Relaxed point defects in AgIn3As2Te2 (P-4m2)

Each is one defect in a periodic cell, named by the atoms that it adds and removes. Nearby atoms may have rearranged, and its site needn't be the most stable one. Unless it was free, the lattice is the bulk crystal's, which may come from another functional.

One interstitial H atom (Ag6As12HIn18Te12, charge +1), loosely relaxed in r2SCAN+rVV10:
49
Lattice="-8.7776 4.3888 0 -8.7776 -8.7776 0 4.3888 0 12.7418" pbc="T T T"
Ag -8.808 -0.047 0.077
Ag -4.326 -0.076 0.206
Ag -13.089 -3.973 0.468
Te -15.444 -4.418 1.683
Te -10.767 -4.424 1.711
Te -6.481 -4.411 1.674
Te -11.019 -0.032 1.669
Te -6.601 -0.025 1.692
Te -2.078 -0.029 1.707
In -10.95 -6.622 3.444
In -6.565 -6.594 3.414
In -10.919 -2.205 3.425
In -6.547 -2.227 3.418
In -2.164 -2.241 3.418
In -6.557 2.162 3.431
As -8.749 -6.615 4.896
As -13.135 -2.237 4.869
As -8.737 -2.217 4.898
As -4.357 -2.227 4.888
As -8.753 2.151 4.894
As -4.369 2.151 4.895
In -13.145 -4.422 6.352
In -8.749 -4.419 6.358
In -4.341 -4.43 6.354
In -8.741 -0.033 6.386
In -4.373 -0.046 6.38
In 0.031 -0.036 6.36
As -10.953 -4.391 7.828
As -6.55 -4.394 7.82
As 2.221 -0.053 7.843
As -2.166 -0.039 7.836
As -2.162 -4.407 7.857
As -6.563 -0.029 7.869
In -6.463 -6.6 9.235
In -2.286 2.181 9.243
In -10.971 -2.211 9.326
In -6.527 -2.225 9.337
In -2.175 -2.219 9.348
In -6.576 2.156 9.354
Te -8.758 -6.848 10.974
Te -8.756 -2.304 11.038
Te -4.373 -6.588 11.071
Te -4.361 -2.194 11.082
Te 0.014 -2.167 11.096
Te -4.375 2.104 11.077
H -8.755 -5.254 11.645
Ag -8.756 -0.063 12.625
Ag -4.388 4.339 12.624
Ag -4.228 -4.383 12.71

One interstitial H atom (Ag12As24HIn36Te24, charge -1), relaxed in r2SCAN+rVV10:
97
Lattice="-8.7776 0 12.7418 -13.1663 8.7776 0 -13.1663 -8.7776 0" pbc="T T T"
Ag -17.555 -4.388 0.006
Ag -17.562 0.002 0.006
Ag -13.157 0.003 0.006
Ag -8.796 0 0.014
Ag -4.399 0 0.006
Ag -13.039 -4.364 0.128
Ag -8.873 -4.399 0.089
Ag -13.104 4.393 0.052
Ag -8.843 4.394 0.057
Te -24.175 -0.014 1.394
Te -15.353 -4.369 1.648
Te -15.357 4.388 1.646
Te -19.755 -4.386 1.653
Te -19.76 0.009 1.666
Te -15.361 0.007 1.661
Te -10.979 -0.009 1.686
Te -6.592 0.008 1.669
Te -2.195 0.009 1.658
Te -19.754 4.407 1.651
Te -10.975 4.522 1.773
Te -10.95 -4.603 1.856
In -15.397 -6.563 3.391
In -10.973 -2.267 3.363
In -19.734 -2.195 3.399
In -15.348 -2.186 3.409
In -6.6 -2.191 3.412
In -19.716 2.216 3.398
In -15.34 2.203 3.402
In -10.972 2.243 3.369
In -6.605 2.207 3.408
In -15.384 6.582 3.389
In -24.144 -1.872 3.496
In -24.142 1.718 3.618
H -24.15 0.013 4.615
As -17.58 -6.578 4.886
As -13.249 -6.557 4.899
As -26.385 -2.198 4.884
As -21.901 -2.194 4.889
As -17.544 -2.184 4.887
As -13.154 -2.177 4.885
As -8.795 -2.18 4.889
As -21.867 2.214 4.902
As -17.529 2.193 4.887
As -13.151 2.192 4.885
As -8.795 2.201 4.888
As -17.569 6.589 4.887
In -26.298 0.009 6.34
In -21.94 -4.381 6.37
In -17.561 -4.38 6.375
In -13.185 -4.373 6.363
In -30.71 0.006 6.385
In -21.953 0.01 6.355
In -17.566 0.004 6.393
In -13.172 0.007 6.381
In -8.781 0.009 6.374
In -21.931 4.4 6.368
In -17.554 4.389 6.374
In -13.175 4.391 6.357
As -24.146 -4.369 7.849
As -24.145 4.365 7.84
As -19.75 -4.38 7.872
As -15.368 -4.379 7.867
As -28.511 -0.005 7.856
As -24.128 -0.007 7.881
As -19.753 -0.004 7.882
As -15.368 -0.001 7.879
As -10.973 0.003 7.87
As -6.583 0.008 7.864
As -19.743 4.388 7.871
As -15.358 4.383 7.861
In -28.523 -2.192 9.332
In -10.981 -2.217 9.317
In -28.524 2.186 9.328
In -10.978 2.213 9.331
In -19.737 6.588 9.341
In -19.747 -6.578 9.354
In -24.124 -2.194 9.37
In -19.741 -2.187 9.37
In -15.383 -2.198 9.367
In -24.13 2.185 9.354
In -19.743 2.189 9.358
In -15.375 2.199 9.359
Te -21.96 -6.498 11.072
Te -17.538 -6.538 11.076
Te -26.338 -2.196 11.085
Te -21.93 -2.22 11.118
Te -17.56 -2.22 11.13
Te -13.162 -2.193 11.076
Te -26.335 2.194 11.081
Te -21.937 2.21 11.101
Te -17.556 2.207 11.112
Te -13.166 2.193 11.082
Te -21.956 6.536 11.051
Te -17.54 6.545 11.074
Ag -8.891 0.012 12.588
Ag -30.663 0.004 12.659
Ag -26.338 4.392 12.74

One interstitial P atom (Ag6As12In18PTe12, charge -3), relaxed in r2SCAN+rVV10:
49
Lattice="-8.7776 4.3888 0 -8.7776 -8.7776 0 4.3888 0 12.7418" pbc="T T T"
Ag -4.48 -4.456 0.02
Ag -8.678 -0.082 0.038
Ag -8.797 -4.279 0.149
Ag -4.325 0.035 0.071
Te -15.323 -4.388 1.228
Te -10.976 -0.033 1.541
Te -11.02 -4.35 1.733
Te -6.54 -0.02 1.726
Te -2.113 -0.039 1.703
Te -6.585 -4.393 1.756
In -6.63 2.318 3.34
In -6.555 -6.747 3.358
In -2.293 -2.314 3.39
In -10.899 -2.102 3.436
In -10.935 -6.596 3.466
In -6.572 -2.198 3.494
P -15.38 -4.422 4.763
As -8.806 -6.393 4.911
As -8.749 -2.15 4.927
As -4.408 -2.24 4.937
As -13.04 -2.108 4.883
As -4.327 2.011 4.851
As -8.949 2.088 4.854
In -13.303 -4.458 6.259
In 0.122 0.036 6.263
In -4.333 -4.407 6.415
In -8.886 -4.306 6.427
In -8.847 0.016 6.391
In -4.242 -0.049 6.39
As -6.609 -4.413 7.84
As -6.548 0.049 7.773
As -11.118 -4.371 7.857
As -2.055 -0.023 7.872
As -2.195 -4.393 7.986
As 2.192 0.003 8.044
In -6.572 -2.161 9.198
In -2.2 2.201 9.307
In -6.608 -6.571 9.436
In -11.08 -2.231 9.392
In -2.156 -2.171 9.404
In -6.595 2.162 9.395
Te -8.753 -2.132 10.943
Te -4.432 -2.214 11.036
Te -8.835 -6.561 11.12
Te -4.369 2.082 11.073
Te -4.429 -6.471 11.193
Te -0.002 -2.205 11.182
Ag -8.615 -4.275 12.591
Ag -4.481 4.351 12.573

One interstitial P atom (Ag6As12In18PTe12, charge -1), loosely relaxed in r2SCAN+rVV10:
49
Lattice="-8.7776 4.3888 0 -8.7776 -8.7776 0 4.3888 0 12.7418" pbc="T T T"
Ag -4.363 0.416 0.084
Ag -4.458 -3.692 0.403
Ag -13.171 -3.086 0.457
Te -2.141 -0.057 1.63
Te -6.601 -0.042 1.618
Te -15.332 -4.384 1.68
Te -11.023 -4.397 1.678
Te -6.733 -4.418 1.715
Te -10.947 -0.045 1.71
In -10.963 -6.645 3.376
In -6.615 -2.216 3.426
In -2.175 -2.23 3.427
In -6.576 2.146 3.374
In -6.59 -6.629 3.462
In -10.92 -2.26 3.467
As -4.385 2.056 4.822
As -8.8 -6.647 4.897
As -13.144 -2.286 4.878
As -4.397 -2.297 4.852
As -8.752 2.095 4.874
As -8.759 -2.235 4.959
In -13.117 -4.53 6.3
In -0.002 -0.109 6.345
In -8.77 -4.468 6.413
In -4.34 -4.487 6.375
In -4.474 -0.119 6.351
In -8.764 -0.052 6.466
As -2.241 -0.234 7.746
As 2.235 -0.245 7.741
As -10.988 -4.598 7.839
As -6.539 -4.619 7.811
As -2.195 -4.621 7.908
As -6.582 -0.258 7.937
In -6.659 -6.891 9.281
In -2.195 -2.387 9.315
In -2.051 1.89 9.289
In -6.551 1.994 9.321
In -6.753 -2.578 9.513
In -10.835 -2.507 9.505
P 0.034 1.689 10.731
Te -8.78 -4.543 10.896
Te -4.428 -6.691 11.016
Te 0.013 -1.879 11.04
Te -8.776 -1.197 11.03
Te -4.297 2.113 11.004
Te -4.411 -2.291 11.06
Ag -4.485 -4.502 12.691
Ag -4.434 -0.06 12.686
Ag -4.32 4.303 12.692

One interstitial P atom (Ag6As12In18PTe12, charge -2, atomic moments summing to 0.6 μB), relaxed in r2SCAN+rVV10:
49
Lattice="-8.7776 4.3888 0 -8.7776 -8.7776 0 4.3888 0 12.7418" pbc="T T T"
Ag -4.46 -4.407 0.006
Ag -8.687 -0.076 0.029
Ag -8.819 -4.304 0.132
Ag -4.316 0.036 0.063
Te -15.317 -4.433 1.296
Te -10.97 -0.035 1.548
Te -11.017 -4.375 1.744
Te -6.59 -4.394 1.718
Te -6.537 -0.041 1.707
Te -2.112 -0.043 1.692
In -6.505 -6.716 3.329
In -6.639 2.263 3.336
In -2.246 -2.307 3.38
In -10.898 -2.118 3.425
In -10.93 -6.622 3.457
In -6.553 -2.216 3.478
P -15.383 -4.377 4.788
As -8.771 -6.49 4.918
As -8.74 -2.216 4.911
As -4.379 -2.185 4.914
As -13.036 -2.036 4.883
As -8.898 2.055 4.867
As -4.356 2.134 4.856
In -13.292 -4.341 6.304
In 0.086 -0.036 6.333
In -8.835 -4.366 6.424
In -4.327 -4.335 6.416
In -8.857 -0.054 6.38
In -4.339 0.009 6.368
As -11.078 -4.363 7.839
As -6.593 0.025 7.797
As -2.135 -0.007 7.845
As -6.586 -4.405 7.85
As -2.194 -4.382 7.973
As 2.186 0.01 8.054
In -6.592 -2.173 9.245
In -2.21 2.208 9.297
In -6.609 -6.556 9.44
In -11.057 -2.221 9.38
In -2.188 -2.157 9.384
In -6.609 2.153 9.394
Te -4.435 -2.222 11.047
Te -8.771 -2.14 10.992
Te -8.841 -6.573 11.104
Te -4.378 2.089 11.063
Te -4.416 -6.492 11.176
Te -0.026 -2.179 11.152
Ag -8.631 -4.311 12.613
Ag -4.446 4.35 12.587

One interstitial Li atom (Ag12As24In36LiTe24, charge +1), relaxed in r2SCAN+rVV10:
97
Lattice="-8.7776 0 12.7418 -13.1663 8.7776 0 -13.1663 -8.7776 0" pbc="T T T"
Ag -17.561 -4.399 0.007
Ag -8.819 -4.402 0.023
Ag -21.968 0.007 0.012
Ag -17.587 -0.004 0.013
Ag -8.75 -0.006 0.017
Ag -4.366 0.001 0.018
Ag -13.174 4.331 0.045
Ag -17.582 4.388 0.016
Ag -8.777 4.39 0.014
Ag -13.17 0.019 0.116
Li -13.146 -6.591 1.372
Te -19.745 -4.381 1.67
Te -15.354 -4.423 1.674
Te -11.022 -4.42 1.673
Te -24.172 0.042 1.67
Te -19.78 0.001 1.672
Te -15.399 -0.004 1.683
Te -10.939 -0.002 1.682
Te -6.556 -0.001 1.676
Te -2.168 0.036 1.677
Te -19.783 4.394 1.664
Te -15.383 4.391 1.668
Te -10.968 4.394 1.672
In -24.158 -2.192 3.408
In -19.751 -2.192 3.413
In -15.351 -2.195 3.419
In -10.991 -2.191 3.421
In -6.583 -2.196 3.413
In -19.713 2.2 3.399
In -15.355 2.199 3.418
In -10.974 2.201 3.42
In -6.61 2.199 3.4
In -15.345 6.575 3.413
In -15.463 -6.58 3.501
In -24.03 2.201 3.5
As -26.333 -2.191 4.903
As -21.954 -2.188 4.882
As -17.553 -2.203 4.889
As -13.17 -2.203 4.907
As -8.784 -2.207 4.887
As -26.333 2.194 4.863
As -21.869 2.192 4.95
As -17.542 2.193 4.901
As -13.165 2.193 4.898
As -8.784 2.195 4.901
As -17.549 6.581 4.885
As -17.624 -6.583 4.955
In -21.952 -4.382 6.376
In -17.564 -4.365 6.415
In -13.169 -4.404 6.383
In -26.337 0.009 6.378
In -21.937 -0.026 6.411
In -17.548 -0.006 6.381
In -13.175 0 6.387
In -8.786 -0.008 6.373
In -21.933 4.406 6.414
In -17.547 4.387 6.384
In -13.169 4.387 6.388
In -17.559 8.749 6.405
As -24.137 -4.387 7.873
As -19.768 -4.379 7.881
As -15.357 -4.392 7.878
As -28.524 -0.003 7.874
As -24.147 0.005 7.869
As -19.735 -0.009 7.878
As -15.363 -0.008 7.878
As -10.973 -0.01 7.868
As -6.598 -0.016 7.873
As -24.143 4.37 7.871
As -19.733 4.38 7.883
As -15.359 4.389 7.877
In -19.715 -6.589 9.332
In -24.157 -2.19 9.348
In -10.992 -2.207 9.342
In -11.013 2.189 9.335
In -28.523 -2.197 9.362
In -19.734 -2.192 9.369
In -15.357 -2.199 9.368
In -28.516 2.19 9.358
In -24.132 2.186 9.374
In -19.742 2.183 9.371
In -15.372 2.19 9.353
In -19.73 6.573 9.358
Te -21.946 -6.594 11.067
Te -17.552 -6.586 11.09
Te -26.332 -2.2 11.104
Te -17.549 -2.206 11.111
Te -13.16 -2.196 11.103
Te -21.951 -2.098 11.075
Te -26.331 2.19 11.104
Te -21.936 2.159 11.105
Te -17.549 2.188 11.108
Te -13.174 2.186 11.093
Te -21.946 6.476 11.066
Te -17.549 6.587 11.105
Ag -21.984 -4.313 12.627
Ag -21.959 8.679 12.625

One interstitial O atom (Ag6As12In18OTe12, charge -2), relaxed in r2SCAN+rVV10:
49
Lattice="-8.7776 4.3888 0 -8.7776 -8.7776 0 4.3888 0 12.7418" pbc="T T T"
Ag -4.477 -4.388 0.119
Ag -8.65 -0.018 0.07
Ag -4.43 0.022 0.07
Ag -8.732 -4.3 0.159
Te -15.382 -4.356 1.472
Te -10.946 0.02 1.629
Te -11.024 -4.339 1.69
Te -2.167 0.016 1.68
Te -6.588 -4.471 1.845
Te -6.555 0.129 1.816
In -10.952 -6.557 3.421
In -6.564 -2.163 3.382
In -2.242 -2.2 3.415
In -10.905 -2.134 3.43
In -6.559 -6.909 3.611
In -6.592 2.561 3.587
As -8.819 -6.448 4.911
O -15.358 -4.367 4.85
As -8.732 -2.162 4.911
As -4.409 -2.177 4.913
As -13.061 -2.098 4.906
As -8.868 2.145 4.889
As -4.331 2.111 4.885
In -13.505 -4.39 6.169
In 0.347 0.035 6.172
In -8.868 -4.318 6.444
In -4.357 -4.347 6.41
In -8.808 0.011 6.402
In -4.283 -0.006 6.432
As -11.148 -4.354 7.772
As -6.558 0.037 7.838
As -2.02 0.016 7.777
As -6.604 -4.37 7.856
As -2.195 -4.352 7.94
As 2.196 0.018 8.059
In -2.191 2.225 9.238
In -11.018 -2.233 9.328
In -6.572 -2.161 9.322
In -6.593 -6.522 9.422
In -2.172 -2.092 9.352
In -6.595 2.167 9.429
Te -8.786 -2.112 11.034
Te -8.828 -6.571 11.088
Te -4.389 -6.47 11.136
Te -4.389 -2.182 11.086
Te -4.341 2.142 11.07
Te -0.021 -2.198 11.159
Ag 4.317 0.009 12.626
Ag -8.753 -4.321 12.652

One interstitial O atom (Ag12As24In36OTe24), loosely relaxed in r2SCAN+rVV10:
97
Lattice="-8.7776 0 12.7418 -13.1663 8.7776 0 -13.1663 -8.7776 0" pbc="T T T"
Ag -13.166 -8.739 0.015
Ag -13.151 -4.386 0.025
Ag -4.389 0.053 0.021
Ag -13.153 4.405 0.005
Ag -17.567 -0.023 0.094
Ag -13.149 -0.046 0.083
Te -19.717 -4.415 1.59
Te -15.394 4.378 1.595
Te -10.948 4.395 1.63
Te -15.352 -4.363 1.673
Te -10.964 -4.384 1.685
Te -24.136 0.039 1.672
Te -19.785 0.039 1.683
Te -15.354 0.009 1.694
Te -10.929 0.012 1.676
Te -6.579 0.02 1.674
Te -2.193 0.05 1.671
Te -19.778 4.419 1.673
In -19.676 -2.228 3.318
In -15.419 6.569 3.327
In -15.332 -6.54 3.431
In -24.133 -2.192 3.364
In -15.335 -2.184 3.431
In -10.958 -2.183 3.413
In -6.601 -2.17 3.419
In -24.133 2.21 3.442
In -19.776 2.24 3.427
In -15.365 2.233 3.396
In -10.964 2.222 3.391
In -6.569 2.224 3.394
As -21.88 -2.277 4.758
As -13.214 6.522 4.772
As -17.547 -6.57 4.888
As -17.542 -2.193 4.886
As -13.143 -2.196 4.899
As -8.78 -2.197 4.908
As -26.318 2.208 4.936
As -21.949 2.202 4.934
As -17.559 2.208 4.883
As -13.163 2.215 4.867
As -8.766 2.209 4.872
As -17.563 6.585 4.882
In -21.835 -0.11 6.234
In -26.427 -0.09 6.264
In -17.561 -8.772 6.371
In -21.928 -4.382 6.359
In -17.55 -4.386 6.378
In -13.133 -4.374 6.431
In -17.546 0.009 6.373
In -13.164 0.019 6.35
In -8.77 0.015 6.358
In -21.969 4.397 6.436
In -17.554 4.394 6.376
In -13.168 4.405 6.357
As -24.121 -0.231 7.542
As -24.13 -4.283 7.835
As -10.969 0.164 7.825
As -19.743 -4.384 7.865
As -15.353 -4.369 7.873
As -28.534 0 7.858
As -19.746 -0.006 7.852
As -15.345 0.007 7.851
As -6.585 0.009 7.861
As -19.747 4.403 7.876
As -15.353 4.399 7.859
As -24.136 4.691 7.923
O -24.024 1.474 7.951
In -19.743 -6.578 9.349
In -28.519 -2.19 9.347
In -19.732 -2.193 9.346
In -28.514 2.207 9.33
In -19.776 2.201 9.33
In -15.354 2.201 9.335
In -10.961 2.334 9.325
In -15.347 -2.173 9.358
In -24.119 -2.132 9.4
In -10.966 -1.923 9.393
In -19.747 6.6 9.358
In -24.132 2.695 9.601
Te -17.558 2.166 11.05
Te -21.944 -6.553 11.075
Te -17.544 -6.598 11.072
Te -26.334 -2.156 11.101
Te -21.91 -2.189 11.107
Te -17.544 -2.206 11.089
Te -13.166 -2.144 11.111
Te -26.375 2.157 11.135
Te -13.152 2.213 11.057
Te -21.931 6.619 11.109
Te -17.546 6.577 11.083
Te -21.897 2.164 11.155
Ag -26.28 -4.377 12.71
Ag -17.572 -4.408 12.734
Ag -30.736 -0.005 12.737
Ag -17.53 -0.003 12.735
Ag -26.401 4.405 12.718
Ag -17.544 4.359 12.705

One interstitial F atom (Ag6As12FIn18Te12, charge +1), loosely relaxed in r2SCAN+rVV10:
49
Lattice="-8.7776 4.3888 0 -8.7776 -8.7776 0 4.3888 0 12.7418" pbc="T T T"
Ag -8.706 -4.439 0.047
Ag -13.165 -3.819 0.3
Ag -4.343 -0.025 0.65
Te -11.072 -0.013 1.641
Te -15.412 -4.414 1.66
Te -10.92 -4.417 1.662
Te -6.507 -4.411 1.657
Te -6.769 -0.044 1.733
Te -1.944 -0.063 1.754
In -10.94 -6.601 3.412
In -6.553 -6.614 3.404
In -6.625 -2.27 3.438
In -10.967 -2.211 3.385
In -6.578 2.19 3.417
In -2.192 -2.28 3.454
As -4.369 2.148 4.846
As -8.753 -6.588 4.878
As -4.422 -2.272 4.883
As -13.139 -2.234 4.885
As -8.809 -2.245 4.913
As -8.766 2.121 4.895
In -13.057 -4.445 6.334
In -4.467 -0.054 6.304
In 0.001 -0.039 6.3
In -8.78 -4.433 6.4
In -4.425 -4.446 6.408
In -8.781 -0.057 6.391
As -2.246 -0.094 7.706
As 2.249 -0.098 7.705
As -10.932 -4.473 7.931
As -6.624 -4.465 7.918
As -2.206 -4.468 7.857
As -6.602 -0.091 7.871
In -6.523 -6.756 9.242
In -2.255 -2.231 9.245
In -6.552 2.159 9.24
In -2.272 2.014 9.252
In -10.976 -2.252 9.386
In -6.59 -2.271 9.399
Te -0.011 -1.698 10.932
F -8.705 -5.125 10.997
Te -0.002 1.551 10.983
Te -4.411 2.064 11.037
Te -4.429 -6.602 11.073
Te -4.362 -2.282 11.075
Te -8.786 -1.896 11.11
Ag -0.03 -3.944 12.598
Ag -4.321 4.303 12.567
Ag -4.512 -0.108 12.73

One interstitial F atom (Ag12As24FIn36Te24, charge -1), relaxed in r2SCAN+rVV10:
97
Lattice="-8.7776 0 12.7418 -13.1663 8.7776 0 -13.1663 -8.7776 0" pbc="T T T"
Ag -13.124 -4.405 0.04
Ag -8.821 -4.39 0.017
Ag -4.394 0.001 0.009
Ag -13.127 4.402 0.035
Ag -8.82 4.384 0.013
Te -24.132 0.002 1.529
Te -19.762 -4.4 1.646
Te -15.367 -4.376 1.643
Te -19.761 4.4 1.646
Te -15.366 4.385 1.641
Te -10.967 -4.469 1.721
Te -19.745 0 1.669
Te -15.362 0.003 1.658
Te -10.978 0 1.671
Te -6.598 0.001 1.656
Te -2.2 0.005 1.671
Te -10.968 4.465 1.714
In -15.384 -6.56 3.397
In -19.733 -2.21 3.394
In -15.354 -2.192 3.4
In -10.975 -2.228 3.374
In -6.599 -2.194 3.4
In -19.726 2.21 3.395
In -15.35 2.199 3.397
In -10.973 2.228 3.373
In -6.596 2.195 3.402
In -15.389 6.569 3.395
In -24.145 -2.019 3.473
In -24.139 2.014 3.482
F -24.149 0.003 4.829
As -17.572 -6.587 4.885
As -13.215 -6.536 4.879
As -21.906 -2.246 4.874
As -17.545 -2.196 4.883
As -13.16 -2.185 4.879
As -8.792 -2.19 4.881
As -21.897 2.231 4.877
As -17.538 2.191 4.884
As -13.159 2.185 4.878
As -8.79 2.181 4.881
As -13.216 6.539 4.875
As -17.576 6.584 4.884
In -26.173 0.001 6.276
In -22.102 -0.009 6.275
In -21.936 -4.409 6.374
In -17.56 -4.39 6.374
In -13.18 -4.371 6.374
In -30.695 -0.002 6.388
In -17.59 -0.003 6.386
In -13.178 0 6.371
In -8.777 -0.005 6.371
In -21.933 4.397 6.371
In -17.56 4.386 6.373
In -13.182 4.374 6.369
As -28.456 -0.002 7.79
As -19.823 -0.007 7.798
As -24.143 -4.379 7.854
As -19.749 -4.392 7.873
As -15.367 -4.387 7.868
As -15.377 -0.003 7.859
As -10.976 -0.003 7.857
As -6.577 -0.006 7.859
As -24.139 4.372 7.855
As -19.748 4.383 7.872
As -15.367 4.384 7.867
As -24.136 -0.004 7.967
In -19.738 -6.591 9.349
In -28.517 -2.163 9.304
In -19.758 -2.162 9.319
In -10.972 -2.206 9.329
In -28.517 2.158 9.303
In -19.761 2.151 9.316
In -15.38 2.19 9.348
In -10.974 2.199 9.329
In -19.737 6.581 9.349
In -24.131 -2.216 9.392
In -15.38 -2.194 9.351
In -24.13 2.208 9.392
Te -21.951 -6.571 11.069
Te -17.529 -6.568 11.065
Te -26.352 -2.208 11.09
Te -21.921 -2.219 11.105
Te -17.574 -2.202 11.086
Te -13.165 -2.186 11.071
Te -26.352 2.203 11.088
Te -21.921 2.209 11.105
Te -17.576 2.192 11.08
Te -13.168 2.181 11.071
Te -21.948 6.567 11.07
Te -17.53 6.562 11.066
Ag -26.343 -4.405 12.74
Ag -30.671 -0.001 12.69
Ag -26.333 0 12.737
Ag -21.942 -0.003 12.74
Ag -17.573 0 12.738
Ag -8.82 0 12.706
Ag -26.343 4.404 12.737

One interstitial B atom (Ag6As12BIn18Te12, charge +3), loosely relaxed in r2SCAN+rVV10:
49
Lattice="-8.7776 4.3888 0 -8.7776 -8.7776 0 4.3888 0 12.7418" pbc="T T T"
Ag -4.412 -4.158 0.124
Ag -8.592 -0.44 0.224
Ag -8.873 -5.153 0.321
B -8.783 -7.598 0.761
Te -15.624 -4.072 1.582
Te -10.898 0.108 1.614
Te -6.325 0.119 1.631
Te -1.936 0.316 1.604
Te -11.186 -4.308 1.656
Te -6.641 -4.292 1.701
In -2.097 -2.167 3.437
In -10.96 -2.088 3.37
In -6.587 -2.062 3.416
In -6.68 2.241 3.403
In -11.013 -6.314 3.586
In -6.573 -6.34 3.584
As -4.357 -2.125 4.826
As -8.79 -2.181 4.868
As -13.116 -2.134 4.912
As -4.485 2.285 4.911
As -8.797 -6.553 4.983
As -8.767 2.198 4.97
In -13.182 -4.307 6.421
In -8.753 -4.333 6.438
In -4.351 -4.314 6.379
In -8.797 -0.063 6.431
In -4.414 0.035 6.367
In -0.002 -0.002 6.457
As -10.984 -4.374 7.891
As -6.534 -4.341 7.903
As -2.215 -4.344 7.928
As -6.588 -0.069 7.867
As -2.228 -0.058 7.864
As 2.2 0.016 7.933
In -6.759 -6.542 9.344
In -10.8 -2.179 9.334
In -6.658 2.136 9.304
In -2.206 2.153 9.279
In -6.482 -2.206 9.474
In -2.244 -2.194 9.492
Te -4.418 1.492 10.881
Te -4.399 -7.005 11.144
Te -8.884 -6.368 11.112
Te 0.022 -2.037 11.125
Te -8.721 -1.939 11.135
Te -4.376 -2.68 11.34
Ag -4.44 3.675 12.287
Ag -8.994 -4.125 12.713
Ag 0.272 0.212 12.667

One interstitial B atom (Ag6As12BIn18Te12, charge +2, atomic moments summing to 0.6 μB), loosely relaxed in r2SCAN+rVV10:
49
Lattice="-8.7776 4.3888 0 -8.7776 -8.7776 0 4.3888 0 12.7418" pbc="T T T"
Ag -4.449 -0.182 0.062
Ag -8.972 0.4 0.102
Ag -8.626 -7.763 0.828
B -8.762 -5.545 1.004
Te -11.212 -0.101 1.621
Te -6.7 -0.09 1.621
Te -10.729 -4.603 1.653
Te -6.806 -4.598 1.664
Te -15.059 -4.507 1.668
Te -2.207 -0.108 1.655
In -2.203 -2.313 3.395
In -10.86 -2.221 3.401
In -6.651 -2.215 3.426
In -6.6 2.075 3.402
In -11.025 -6.823 3.533
In -6.502 -6.816 3.53
As -4.416 -2.291 4.841
As -8.762 -6.641 4.889
As -13.059 -2.288 4.896
As -4.449 2.12 4.932
As -8.799 2.176 4.863
As -8.766 -2.234 4.964
In -13.16 -4.457 6.418
In -8.786 -4.462 6.415
In -4.366 -4.462 6.361
In -4.41 -0.105 6.379
In -8.773 0.026 6.388
In -0.003 -0.032 6.4
As -6.56 -4.439 7.848
As -2.211 0.006 7.843
As -10.978 -4.454 7.897
As -2.194 -4.407 7.864
As 2.194 -0.071 7.875
As -6.592 0.013 7.859
In -6.669 -6.634 9.302
In -10.886 -2.224 9.311
In -6.592 -2.202 9.267
In -2.132 -2.183 9.294
In -6.523 2.157 9.44
In -2.292 2.152 9.43
Te -4.378 -1.699 10.918
Te -8.802 -6.806 11.071
Te -4.385 -6.522 11.092
Te -8.727 -2.379 11.066
Te -0.016 -2.333 11.093
Te -4.405 2.608 11.214
Ag -4.39 -4.03 12.109
Ag -8.499 -4.62 12.647
Ag -0.256 -4.574 12.66

One interstitial B atom (Ag12As24BIn36Te24, charge +1), relaxed in r2SCAN+rVV10:
97
Lattice="-8.7776 0 12.7418 -13.1663 8.7776 0 -13.1663 -8.7776 0" pbc="T T T"
Ag -8.672 0.041 0.12
Ag -17.649 0.06 0.103
Ag -13.222 4.119 0.076
Ag -13.227 -5.565 1.136
B -13.189 -7.708 1.315
Te -19.919 0.019 1.643
Te -15.349 0.014 1.618
Te -10.961 0.026 1.638
Te -11.001 4.382 1.648
Te -19.802 -4.381 1.652
Te -15.555 -4.276 1.668
Te -10.902 -4.258 1.665
Te -24.353 0.043 1.729
Te -6.399 0.013 1.652
Te -2.018 0.013 1.731
Te -19.767 4.401 1.658
Te -15.419 4.362 1.663
In -24.195 -2.273 3.444
In -19.764 -2.183 3.381
In -6.568 -2.184 3.392
In -15.375 -2.119 3.428
In -10.969 -2.108 3.445
In -19.735 2.207 3.397
In -15.36 2.164 3.403
In -10.983 2.196 3.401
In -6.593 2.206 3.393
In -15.332 6.489 3.448
In -15.419 -6.425 3.451
In -24.092 2.377 3.463
As -17.603 -6.585 4.922
As -21.963 -2.173 4.864
As -17.581 -2.169 4.883
As -13.177 -2.178 4.901
As -8.754 -2.178 4.89
As -26.344 2.218 4.88
As -21.902 2.182 4.918
As -17.549 2.162 4.885
As -13.172 2.199 4.889
As -8.784 2.194 4.873
As -17.548 6.585 4.889
As -26.348 -2.197 4.951
In -21.952 -4.377 6.356
In -17.556 -4.36 6.378
In -13.186 -4.382 6.387
In -30.721 -0.008 6.393
In -26.328 0.032 6.401
In -21.947 -0.01 6.404
In -17.58 -0.012 6.411
In -13.177 0.014 6.389
In -8.776 0.009 6.369
In -21.932 4.396 6.376
In -17.539 4.366 6.361
In -13.185 4.367 6.412
As -19.751 -4.339 7.841
As -19.731 4.348 7.847
As -24.141 4.354 7.842
As -24.142 -4.363 7.854
As -15.369 -4.372 7.884
As -28.532 0.018 7.869
As -24.132 -0.017 7.888
As -19.767 -0.023 7.903
As -15.365 0.011 7.869
As -10.969 -0.015 7.855
As -6.593 -0.015 7.861
As -15.376 4.387 7.895
In -19.746 -6.562 9.276
In -10.998 -2.228 9.298
In -10.975 2.2 9.29
In -19.719 6.547 9.3
In -28.527 -2.175 9.352
In -24.076 -2.2 9.408
In -19.816 -2.196 9.424
In -15.358 -2.171 9.363
In -28.527 2.204 9.364
In -24.131 2.18 9.364
In -19.749 2.175 9.374
In -15.38 2.186 9.371
Te -21.946 -6.418 11.047
Te -21.944 6.243 10.989
Te -17.588 -6.539 11.069
Te -13.139 -2.158 11.087
Te -26.337 -2.089 11.076
Te -17.55 -2.095 11.086
Te -21.943 1.997 11.104
Te -26.331 2.208 11.096
Te -17.557 2.186 11.118
Te -13.145 2.24 11.06
Te -17.576 6.61 11.086
Te -21.95 -2.578 11.186
Ag -8.832 -0.115 12.09
Ag -26.475 -4.313 12.645
Ag -17.525 -4.314 12.675
Ag -21.921 -0.295 12.679
Ag -30.927 0.05 12.718
Ag -12.985 0.064 12.705
Ag -26.381 4.426 12.721
Ag -17.596 4.411 12.717
